Relaxed structures: P21 HfZrO4(001) [ferroelectric hafnia (100)] on Pnma Ca2Sn(001)

3 cells of HfZrO4(001) on 2 of Ca2Sn(001), with [100] along [010]; the film is strained by +4.2% and +0.0% in the plane and −1.0% along its normal. The learned potential PET-MAD placed the film on the substrate, for up to three pairs of terminations. DFT then relaxed up to 6 Å on each side of the interface, with the rest of the substrate held and the rest of the film rigid, and the same atoms of each slab alone.

The interface (40 Ca, 24 Hf, 96 O, 20 Sn and 24 Zr atoms), relaxed in r2SCAN+rVV10:
204
Lattice="5.0405 0 0 0 15.8144 0 0 0 57.6" pbc="T T F"
Ca 3.78 3.78 6.956
Ca 3.78 11.687 6.956
Sn 1.26 2.051 7.52
Sn 1.26 9.958 7.52
Ca 1.252 6.814 7.652
Ca 1.252 14.721 7.652
Ca 3.779 1.148 9.117
Ca 3.779 9.055 9.117
Sn 3.775 5.927 9.42
Sn 3.775 13.834 9.42
Ca 1.26 3.787 10.201
Ca 1.26 11.694 10.201
Ca 1.263 7.76 11.41
Ca 1.263 15.667 11.41
Sn 3.78 1.98 12.154
Sn 3.78 9.887 12.154
Ca 3.78 5.196 12.519
Ca 3.78 13.103 12.519
Ca 1.26 2.712 13.872
Ca 1.26 10.619 13.872
Sn 1.26 5.927 14.237
Sn 1.26 13.834 14.237
Ca 3.78 0.179 14.947
Ca 3.78 8.086 14.947
Ca 3.78 4.132 16.21
Ca 3.78 12.04 16.21
Sn 1.26 1.973 16.92
Sn 1.26 9.881 16.92
Ca 1.26 6.665 17.285
Ca 1.26 14.573 17.285
Ca 3.78 1.242 18.638
Ca 3.78 9.149 18.638
Sn 3.78 5.934 19.003
Sn 3.78 13.841 19.003
Ca 1.26 3.775 19.712
Ca 1.26 11.682 19.712
Ca 1.26 7.728 20.976
Ca 1.26 15.636 20.976
Sn 3.78 1.98 21.686
Sn 3.78 9.887 21.686
Ca 3.78 5.196 22.051
Ca 3.78 13.103 22.051
Ca 1.26 2.712 23.404
Ca 1.26 10.619 23.404
Sn 1.26 5.927 23.769
Sn 1.26 13.834 23.769
Ca 3.763 8.115 24.47
Ca 3.755 0.193 24.564
Ca 3.913 4.044 25.635
Ca 3.636 11.955 25.743
Sn 0.991 9.705 26.329
Sn 1.403 1.994 26.442
Ca 1.18 14.567 26.751
Ca 1.271 6.614 26.921
Ca 3.224 9.098 28.524
Sn 3.548 13.816 28.501
Ca 4.674 0.836 28.763
Ca 2.378 3.621 28.932
Ca 0.701 11.544 28.868
Sn 4.091 6.119 29.032
O 4.334 10.075 30.059
O 3.717 2.218 30.308
O 1.861 10.341 30.425
O 1.058 0.177 30.533
O 1.437 4.537 30.696
O 4.908 12.441 30.706
Zr 3.208 11.625 31.303
Zr 4.933 3.506 31.445
Zr 0.279 14.265 31.413
Zr 2.557 6.058 31.517
Zr 0.465 9.351 31.47
Zr 2.588 0.892 31.601
O 1.662 7.813 32.023
O 1.984 13.291 31.967
O 1.465 2.442 32.263
O 3.952 15.411 32.548
O 3.859 4.754 32.592
O 3.969 10.151 32.678
O 3.95 7.343 32.855
O 3.9 2.165 32.956
O 4.144 12.771 33.007
O 1.428 10.321 33.156
O 1.452 15.605 33.202
O 1.425 5.125 33.266
Hf 2.686 8.672 33.805
Hf 2.685 13.951 33.846
Hf 2.567 3.453 33.913
Hf 4.978 0.809 34.182
Hf 4.955 6.107 34.182
Hf 4.993 11.326 34.23
O 1.015 7.877 34.701
O 1.083 13.106 34.737
O 0.97 2.582 34.783
O 3.611 4.752 35.197
O 3.6 9.999 35.211
O 3.641 15.294 35.171
O 3.657 7.387 35.448
O 3.626 2.111 35.467
O 3.689 12.64 35.485
O 0.953 0.026 35.923
O 0.953 5.297 35.923
O 0.953 10.569 35.923
Zr 5.005 3.414 36.466
Zr 5.005 8.686 36.466
Zr 5.005 13.957 36.466
Zr 2.643 0.779 36.796
Zr 2.643 6.05 36.796
Zr 2.643 11.322 36.796
O 1.655 2.658 37.339
O 1.655 7.929 37.339
O 1.655 13.201 37.339
O 4.009 4.74 37.845
O 4.009 10.012 37.845
O 4.009 15.283 37.845
O 4.018 2.106 38.038
O 4.018 7.378 38.038
O 4.018 12.649 38.038
O 1.625 0.006 38.529
O 1.625 5.277 38.529
O 1.625 10.549 38.529
Hf 2.656 3.431 39.059
Hf 2.656 8.702 39.059
Hf 2.656 13.974 39.059
Hf 4.993 0.796 39.398
Hf 4.993 6.067 39.398
Hf 4.993 11.338 39.398
O 0.982 2.647 39.928
O 0.982 7.918 39.928
O 0.982 13.19 39.928
O 3.629 4.745 40.419
O 3.629 10.016 40.419
O 3.629 15.288 40.419
O 3.64 2.106 40.613
O 3.64 7.378 40.613
O 3.64 12.649 40.613
O 0.952 0.026 41.118
O 0.952 5.297 41.118
O 0.952 10.569 41.118
Zr 5.004 3.414 41.661
Zr 5.004 8.686 41.661
Zr 5.004 13.957 41.661
Zr 2.642 0.779 41.991
Zr 2.642 6.05 41.991
Zr 2.642 11.322 41.991
O 1.654 2.658 42.534
O 1.654 7.929 42.534
O 1.654 13.201 42.534
O 4.008 4.74 43.04
O 4.008 10.012 43.04
O 4.008 15.283 43.04
O 4.017 2.106 43.232
O 4.017 7.378 43.232
O 4.017 12.649 43.232
O 1.624 0.006 43.724
O 1.624 5.277 43.724
O 1.624 10.549 43.724
Hf 2.655 3.431 44.254
Hf 2.655 8.702 44.254
Hf 2.655 13.974 44.254
Hf 4.992 0.796 44.593
Hf 4.992 6.067 44.593
Hf 4.992 11.338 44.593
O 0.981 2.647 45.123
O 0.981 7.918 45.123
O 0.981 13.19 45.123
O 3.651 4.746 45.545
O 3.651 10.018 45.545
O 3.651 15.289 45.545
O 3.672 2.084 45.947
O 3.672 7.356 45.947
O 3.672 12.627 45.947
O 0.965 5.196 46.281
O 0.965 10.468 46.281
O 0.965 15.739 46.281
Zr 0.032 3.49 46.937
Zr 0.032 8.762 46.937
Zr 0.032 14.033 46.937
Zr 2.637 0.713 47.128
Zr 2.637 5.984 47.128
Zr 2.637 11.256 47.128
O 1.332 2.193 47.787
O 1.332 7.464 47.787
O 1.332 12.736 47.787
O 3.609 4.443 48.084
O 3.609 9.715 48.084
O 3.609 14.986 48.084
O 3.585 1.667 48.853
O 1.019 4.48 48.876
O 3.585 6.939 48.853
O 1.019 9.752 48.876
O 3.585 12.21 48.853
O 1.019 15.023 48.876
Hf 2.193 2.986 49.627
Hf 2.193 8.257 49.627
Hf 2.193 13.528 49.627
Hf 4.658 0.256 49.813
Hf 4.658 5.528 49.813
Hf 4.658 10.799 49.813
O 0.957 1.679 50.499
O 0.957 6.951 50.499
O 0.957 12.222 50.499
O 3.438 4.23 50.691
O 3.438 9.501 50.691
O 3.438 14.773 50.691

The strained slab of P21 HfZrO4(001) [ferroelectric hafnia (100)] alone (24 Hf, 96 O and 24 Zr atoms), relaxed in r2SCAN+rVV10:
144
Lattice="5.0405 0 0 0 15.8144 0 0 0 33.6" pbc="T T F"
O 3.797 2.082 6.647
O 3.797 7.353 6.647
O 3.797 12.625 6.647
O 1.216 4.881 6.842
O 1.216 10.153 6.842
O 1.216 15.424 6.842
Zr 4.963 3.405 7.566
Zr 4.963 8.676 7.566
Zr 4.963 13.948 7.566
Zr 2.517 0.848 7.729
Zr 2.517 6.119 7.729
Zr 2.517 11.391 7.729
O 1.457 2.464 8.415
O 1.457 7.736 8.415
O 1.457 13.007 8.415
O 3.809 4.72 8.63
O 3.809 9.991 8.63
O 3.809 15.263 8.63
O 3.874 2.13 9.22
O 3.874 7.402 9.22
O 3.874 12.673 9.22
O 1.441 5.175 9.541
O 1.441 10.446 9.541
O 1.44 15.718 9.541
Hf 2.575 3.474 10.108
Hf 2.575 8.746 10.108
Hf 2.575 14.017 10.108
Hf 4.975 0.883 10.451
Hf 4.975 6.154 10.451
Hf 4.975 11.426 10.451
O 0.96 2.65 11.018
O 0.96 7.921 11.018
O 0.96 13.193 11.018
O 3.605 4.796 11.386
O 3.605 10.067 11.386
O 3.605 15.339 11.386
O 3.603 2.179 11.749
O 3.603 7.45 11.749
O 3.603 12.721 11.749
O 0.905 0.096 12.19
O 0.905 5.368 12.19
O 0.905 10.639 12.19
Zr 4.957 3.485 12.733
Zr 4.957 8.757 12.733
Zr 4.957 14.028 12.733
Zr 2.595 0.85 13.063
Zr 2.595 6.121 13.063
Zr 2.595 11.393 13.063
O 1.607 2.729 13.605
O 1.607 8 13.605
O 1.607 13.272 13.605
O 3.961 4.811 14.111
O 3.961 10.082 14.111
O 3.961 15.354 14.111
O 3.97 2.177 14.304
O 3.97 7.448 14.304
O 3.97 12.72 14.304
O 1.577 0.076 14.795
O 1.577 5.348 14.795
O 1.577 10.619 14.795
Hf 2.608 3.501 15.326
Hf 2.608 8.773 15.326
Hf 2.608 14.044 15.326
Hf 4.945 0.866 15.665
Hf 4.945 6.138 15.665
Hf 4.945 11.409 15.665
O 0.933 2.718 16.195
O 0.933 7.989 16.195
O 0.933 13.261 16.195
O 3.58 4.816 16.686
O 3.58 10.087 16.686
O 3.58 15.359 16.686
O 3.591 2.177 16.879
O 3.591 7.449 16.879
O 3.591 12.72 16.879
O 0.903 0.096 17.385
O 0.903 5.368 17.385
O 0.903 10.639 17.385
Zr 4.956 3.485 17.928
Zr 4.956 8.757 17.928
Zr 4.956 14.028 17.928
Zr 2.594 0.85 18.258
Zr 2.594 6.121 18.258
Zr 2.594 11.393 18.258
O 1.606 2.729 18.8
O 1.606 8 18.8
O 1.606 13.272 18.8
O 3.96 4.811 19.306
O 3.96 10.082 19.306
O 3.96 15.354 19.306
O 3.969 2.177 19.499
O 3.969 7.448 19.499
O 3.969 12.72 19.499
O 1.576 0.076 19.99
O 1.576 5.348 19.99
O 1.576 10.619 19.99
Hf 2.607 3.501 20.521
Hf 2.607 8.773 20.521
Hf 2.607 14.044 20.521
Hf 4.943 0.866 20.86
Hf 4.943 6.138 20.86
Hf 4.943 11.409 20.86
O 0.932 2.718 21.389
O 0.932 7.989 21.389
O 0.932 13.261 21.389
O 3.602 4.817 21.812
O 3.602 10.088 21.812
O 3.602 15.36 21.812
O 3.624 2.155 22.214
O 3.624 7.427 22.214
O 3.624 12.698 22.214
O 0.917 5.267 22.548
O 0.917 10.538 22.548
O 0.917 15.81 22.548
Zr 5.024 3.561 23.204
Zr 5.024 8.833 23.204
Zr 5.024 14.104 23.204
Zr 2.589 0.784 23.394
Zr 2.589 6.055 23.394
Zr 2.589 11.327 23.394
O 1.284 2.264 24.054
O 1.284 7.535 24.054
O 1.284 12.806 24.054
O 3.561 4.514 24.351
O 3.561 9.785 24.351
O 3.561 15.057 24.351
O 3.536 1.738 25.119
O 0.971 4.551 25.142
O 3.536 7.009 25.119
O 0.971 9.822 25.142
O 3.536 12.281 25.119
O 0.971 15.094 25.142
Hf 2.145 3.056 25.894
Hf 2.145 8.328 25.894
Hf 2.145 13.599 25.894
Hf 4.61 0.327 26.079
Hf 4.61 5.599 26.079
Hf 4.61 10.87 26.079
O 0.909 1.75 26.765
O 0.909 7.021 26.765
O 0.909 12.293 26.765
O 3.389 4.301 26.958
O 3.389 9.572 26.958
O 3.389 14.844 26.958

The interface (40 Ca, 24 Hf, 96 O, 20 Sn and 24 Zr atoms), relaxed in r2SCAN+rVV10:
204
Lattice="5.0405 0 0 0 15.8144 0 0 0 57.6" pbc="T T F"
Ca 3.78 3.78 6.836
Ca 3.78 11.687 6.836
Sn 1.26 2.051 7.401
Sn 1.26 9.958 7.401
Ca 1.252 6.814 7.532
Ca 1.252 14.721 7.532
Ca 3.779 1.148 8.998
Ca 3.779 9.055 8.998
Sn 3.775 5.927 9.301
Sn 3.775 13.834 9.301
Ca 1.26 3.787 10.082
Ca 1.26 11.694 10.082
Ca 1.263 7.76 11.29
Ca 1.263 15.667 11.29
Sn 3.78 1.98 12.035
Sn 3.78 9.887 12.035
Ca 3.78 5.196 12.4
Ca 3.78 13.103 12.4
Ca 1.26 2.712 13.753
Ca 1.26 10.619 13.753
Sn 1.26 5.927 14.118
Sn 1.26 13.834 14.118
Ca 3.78 0.179 14.827
Ca 3.78 8.086 14.827
Ca 3.78 4.132 16.091
Ca 3.78 12.04 16.091
Sn 1.26 1.973 16.8
Sn 1.26 9.881 16.8
Ca 1.26 6.665 17.165
Ca 1.26 14.573 17.165
Ca 3.78 1.242 18.518
Ca 3.78 9.149 18.518
Sn 3.78 5.934 18.884
Sn 3.78 13.841 18.884
Ca 1.26 3.775 19.593
Ca 1.26 11.682 19.593
Ca 1.26 7.728 20.857
Ca 1.26 15.636 20.857
Sn 3.78 1.98 21.566
Sn 3.78 9.887 21.566
Ca 3.78 5.196 21.931
Ca 3.78 13.103 21.931
Ca 1.26 2.712 23.284
Ca 1.26 10.619 23.284
Sn 1.26 5.927 23.649
Sn 1.26 13.834 23.649
Ca 3.769 8.076 24.334
Ca 3.812 0.202 24.426
Ca 3.756 11.992 25.541
Ca 3.769 4.008 25.677
Sn 1.205 9.641 26.296
Sn 1.233 2.12 26.359
Ca 1.314 14.851 26.613
Ca 1.224 6.515 26.771
Sn 3.812 13.834 28.015
Ca 3.681 8.919 28.204
Ca 3.805 1.119 28.541
Ca 1.248 11.903 28.607
Sn 3.811 5.763 28.787
Ca 1.484 3.807 29.058
O 2.314 1.977 30.022
O 3.002 8.71 30.371
O 2.453 12.799 30.414
O 4.957 0.035 30.46
O 0.421 10.718 30.546
O 1.048 5.15 30.89
Hf 2.029 6.917 31.103
Hf 3.731 14.317 31.054
Hf 1.272 1.089 31.381
Hf 4.292 9.479 31.644
Hf 4.384 4.472 31.665
Hf 1.487 11.913 31.81
O 0.173 2.642 32.021
O 0.416 7.85 32.014
O 5.036 13.223 32.15
O 2.753 15.773 32.245
O 3.008 5.829 32.538
O 2.997 10.818 32.672
O 2.99 3.199 32.921
O 3.068 8.324 32.994
O 2.667 13.379 32.974
O 0.398 0.276 33.294
O 0.417 10.633 33.281
O 0.264 5.227 33.375
Zr 4.274 1.879 33.889
Zr 4.304 7.003 33.932
Zr 4.157 12.349 33.96
Zr 1.839 14.951 34.143
Zr 1.937 4.412 34.205
Zr 1.96 9.623 34.259
O 0.853 2.656 34.779
O 0.915 7.853 34.762
O 0.796 13.149 34.788
O 3.199 0.496 35.117
O 3.25 5.743 35.25
O 3.255 10.992 35.288
O 3.231 3.11 35.517
O 3.273 8.358 35.53
O 3.216 13.658 35.493
O 0.858 5.215 35.967
O 0.858 10.487 35.967
O 0.858 15.758 35.967
Hf 1.889 1.79 36.498
Hf 1.889 7.062 36.498
Hf 1.889 12.333 36.498
Hf 4.225 4.425 36.837
Hf 4.225 9.697 36.837
Hf 4.225 14.968 36.837
O 0.214 2.574 37.367
O 0.214 7.846 37.367
O 0.214 13.117 37.367
O 2.861 0.476 37.858
O 2.861 5.748 37.858
O 2.861 11.019 37.858
O 2.872 3.115 38.051
O 2.872 8.386 38.051
O 2.872 13.658 38.051
O 0.184 5.195 38.557
O 0.184 10.467 38.557
O 0.184 15.738 38.557
Zr 4.236 1.807 39.1
Zr 4.236 7.078 39.1
Zr 4.236 12.35 39.1
Zr 1.875 4.442 39.43
Zr 1.875 9.714 39.43
Zr 1.875 14.985 39.43
O 0.886 2.563 39.972
O 0.886 7.835 39.972
O 0.886 13.106 39.972
O 3.24 0.481 40.478
O 3.24 5.752 40.478
O 3.24 11.024 40.478
O 3.249 3.115 40.671
O 3.249 8.386 40.671
O 3.249 13.658 40.671
O 0.857 5.215 41.162
O 0.857 10.487 41.162
O 0.857 15.758 41.162
Hf 1.888 1.79 41.693
Hf 1.888 7.062 41.693
Hf 1.888 12.333 41.693
Hf 4.224 4.425 42.032
Hf 4.224 9.697 42.032
Hf 4.224 14.968 42.032
O 0.213 2.574 42.562
O 0.213 7.846 42.562
O 0.213 13.117 42.562
O 2.86 0.476 43.053
O 2.86 5.748 43.053
O 2.86 11.019 43.053
O 2.871 3.115 43.246
O 2.871 8.386 43.246
O 2.871 13.658 43.246
O 0.183 5.195 43.752
O 0.183 10.467 43.752
O 0.183 15.738 43.752
Zr 4.235 1.807 44.295
Zr 4.235 7.078 44.295
Zr 4.235 12.35 44.295
Zr 1.873 4.442 44.625
Zr 1.873 9.714 44.625
Zr 1.873 14.985 44.625
O 0.885 2.563 45.167
O 0.885 7.835 45.167
O 0.885 13.106 45.167
O 3.225 0.476 45.607
O 3.225 5.747 45.607
O 3.225 11.018 45.607
O 3.23 3.127 45.976
O 3.23 8.398 45.976
O 3.23 13.67 45.976
O 0.828 0.015 46.339
O 0.828 5.287 46.339
O 0.828 10.558 46.339
Hf 1.856 1.77 46.909
Hf 1.856 7.041 46.909
Hf 1.856 12.313 46.909
Hf 4.257 4.453 47.248
Hf 4.257 9.724 47.248
Hf 4.257 14.996 47.248
O 0.369 2.773 47.829
O 0.369 8.045 47.829
O 0.369 13.316 47.829
O 2.974 0.54 48.139
O 2.974 5.811 48.139
O 2.974 11.083 48.139
O 3.038 3.215 48.733
O 3.038 8.486 48.733
O 3.038 13.758 48.733
O 0.352 0.205 48.943
O 0.352 5.476 48.943
O 0.352 10.748 48.943
Zr 4.329 1.815 49.632
Zr 4.329 7.087 49.632
Zr 4.329 12.358 49.632
Zr 1.876 4.521 49.796
Zr 1.876 9.793 49.796
Zr 1.876 15.064 49.796
O 0.58 3.063 50.539
O 0.58 8.335 50.539
O 0.58 13.606 50.539
O 3.045 0.578 50.717
O 3.045 5.85 50.717
O 3.045 11.121 50.717

The strained slab of P21 HfZrO4(001) [ferroelectric hafnia (100)] alone (24 Hf, 96 O and 24 Zr atoms), relaxed in r2SCAN+rVV10:
144
Lattice="5.0405 0 0 0 15.8144 0 0 0 33.6" pbc="T T F"
O 3.419 3.584 6.645
O 3.42 8.856 6.645
O 3.42 14.127 6.645
O 0.858 0.856 6.863
O 0.858 6.127 6.864
O 0.859 11.399 6.864
Hf 2.204 2.291 7.527
Hf 2.205 7.562 7.527
Hf 2.205 12.834 7.527
Hf 4.658 4.823 7.724
Hf 4.658 10.095 7.724
Hf 4.658 15.366 7.724
O 3.275 0.886 8.499
O 0.805 3.329 8.472
O 3.275 6.157 8.5
O 0.807 8.601 8.472
O 3.275 11.428 8.5
O 0.808 13.874 8.471
O 3.273 3.394 9.239
O 3.274 8.665 9.239
O 3.275 13.937 9.239
O 0.49 0.35 9.558
O 0.489 5.62 9.559
O 0.49 10.892 9.559
Zr 4.258 1.857 10.2
Zr 4.257 7.128 10.2
Zr 4.257 12.4 10.201
Zr 1.82 4.35 10.396
Zr 1.82 9.621 10.396
Zr 1.821 14.893 10.395
O 0.889 2.64 11.055
O 0.89 7.911 11.054
O 0.89 13.183 11.054
O 3.213 0.486 11.382
O 3.213 5.757 11.382
O 3.213 11.029 11.383
O 3.243 3.091 11.784
O 3.243 8.362 11.784
O 3.244 13.634 11.784
O 0.865 5.194 12.209
O 0.865 10.466 12.209
O 0.865 15.737 12.209
Hf 1.897 1.769 12.74
Hf 1.897 7.041 12.74
Hf 1.897 12.312 12.74
Hf 4.233 4.404 13.079
Hf 4.233 9.676 13.079
Hf 4.233 14.947 13.079
O 0.222 2.553 13.608
O 0.222 7.825 13.608
O 0.222 13.096 13.608
O 2.869 0.455 14.1
O 2.869 5.726 14.1
O 2.869 10.998 14.1
O 2.88 3.094 14.293
O 2.88 8.365 14.293
O 2.88 13.637 14.293
O 0.192 5.174 14.799
O 0.192 10.446 14.799
O 0.192 15.717 14.799
Zr 4.244 1.786 15.341
Zr 4.244 7.057 15.341
Zr 4.244 12.329 15.341
Zr 1.882 4.421 15.672
Zr 1.882 9.693 15.672
Zr 1.882 14.964 15.672
O 0.894 2.542 16.214
O 0.894 7.814 16.214
O 0.894 13.085 16.214
O 3.248 0.46 16.72
O 3.248 5.731 16.72
O 3.248 11.003 16.72
O 3.257 3.094 16.913
O 3.257 8.365 16.913
O 3.257 13.637 16.913
O 0.864 5.194 17.404
O 0.864 10.466 17.404
O 0.864 15.737 17.404
Hf 1.895 1.769 17.935
Hf 1.895 7.041 17.935
Hf 1.895 12.312 17.935
Hf 4.232 4.404 18.273
Hf 4.232 9.676 18.273
Hf 4.232 14.947 18.273
O 0.221 2.553 18.803
O 0.221 7.825 18.803
O 0.221 13.096 18.803
O 2.868 0.455 19.295
O 2.868 5.726 19.295
O 2.868 10.998 19.295
O 2.879 3.094 19.488
O 2.879 8.365 19.488
O 2.879 13.637 19.488
O 0.191 5.174 19.993
O 0.191 10.446 19.993
O 0.191 15.717 19.993
Zr 4.243 1.786 20.536
Zr 4.243 7.057 20.536
Zr 4.243 12.329 20.536
Zr 1.881 4.421 20.867
Zr 1.881 9.693 20.867
Zr 1.881 14.964 20.867
O 0.893 2.542 21.409
O 0.893 7.814 21.409
O 0.893 13.085 21.409
O 3.233 0.455 21.849
O 3.233 5.726 21.849
O 3.233 10.997 21.849
O 3.238 3.106 22.217
O 3.238 8.377 22.217
O 3.238 13.649 22.217
O 0.836 5.266 22.581
O 0.836 10.537 22.581
O 0.836 15.809 22.581
Hf 1.863 1.749 23.15
Hf 1.863 7.02 23.15
Hf 1.863 12.292 23.15
Hf 4.264 4.432 23.49
Hf 4.264 9.703 23.49
Hf 4.264 14.975 23.49
O 0.377 2.752 24.071
O 0.377 8.024 24.071
O 0.377 13.295 24.071
O 2.982 0.519 24.381
O 2.982 5.79 24.381
O 2.982 11.062 24.381
O 3.046 3.194 24.974
O 3.046 8.465 24.974
O 3.046 13.737 24.974
O 0.36 0.184 25.184
O 0.36 5.455 25.184
O 0.36 10.727 25.184
Zr 4.336 1.795 25.874
Zr 4.336 7.066 25.874
Zr 4.336 12.337 25.874
Zr 1.884 4.5 26.037
Zr 1.884 9.772 26.037
Zr 1.884 15.043 26.037
O 0.587 3.042 26.781
O 0.587 8.314 26.781
O 0.587 13.585 26.781
O 3.053 0.557 26.959
O 3.053 5.829 26.959
O 3.053 11.1 26.959
